Relaxed structures: P-6m2 WC(11-20) on Fm-3m Au(111)

1 cell of WC(11-20) on 2 of Au(111), with [0001] along [10-1]; the film is strained by +2.6% and +0.1% in the plane and −0.8% along its normal. The learned potential PET-MAD placed the film on the substrate, for up to three pairs of terminations. DFT then relaxed up to 6 Å on each side of the interface, with the rest of the substrate held and the rest of the film rigid, and the same atoms of each slab alone.

The interface (10 Au, 8 C and 8 W atoms), relaxed in r2SCAN+rVV10:
26
Lattice="2.9074 0 0 0 5.0357 0 0 0 35.84" pbc="T T F"
Au 0.002 1.676 7.115
Au 1.455 4.194 7.115
Au 1.454 2.514 9.543
Au 0 5.032 9.543
Au 1.454 0.839 11.914
Au 0 3.357 11.914
Au 0.006 1.661 14.21
Au 1.46 4.232 14.405
Au 1.464 2.328 16.49
Au 0.028 5.016 17.185
W 0.005 2.63 18.829
C 1.455 4.137 18.959
W 0.004 0.079 20.216
C 1.458 1.741 20.211
W 0.004 2.596 21.674
C 1.458 4.275 21.671
W 0.004 0.082 23.105
C 1.458 1.757 23.112
W 0.005 2.599 24.557
C 1.456 4.28 24.55
W 0.005 0.068 25.986
C 1.457 1.76 25.988
C 1.459 4.255 27.448
W 0.006 2.593 27.483
W 0.007 0.188 28.745
C 1.46 1.626 28.734

The strained slab of P-6m2 WC(11-20) alone (8 C and 8 W atoms), relaxed in r2SCAN+rVV10:
16
Lattice="2.9074 0 0 0 5.0357 0 0 0 23.04" pbc="T T F"
W 0.009 2.697 6.585
C 1.462 4.133 6.628
W 0.009 0.081 7.899
C 1.462 1.74 7.901
W 0.009 2.596 9.367
C 1.462 4.279 9.363
W 0.008 0.086 10.796
C 1.462 1.759 10.809
C 1.46 4.283 12.244
W 0.009 2.601 12.251
W 0.009 0.07 13.68
C 1.462 1.762 13.682
C 1.463 4.257 15.142
W 0.01 2.595 15.178
W 0.011 0.19 16.439
C 1.464 1.628 16.428
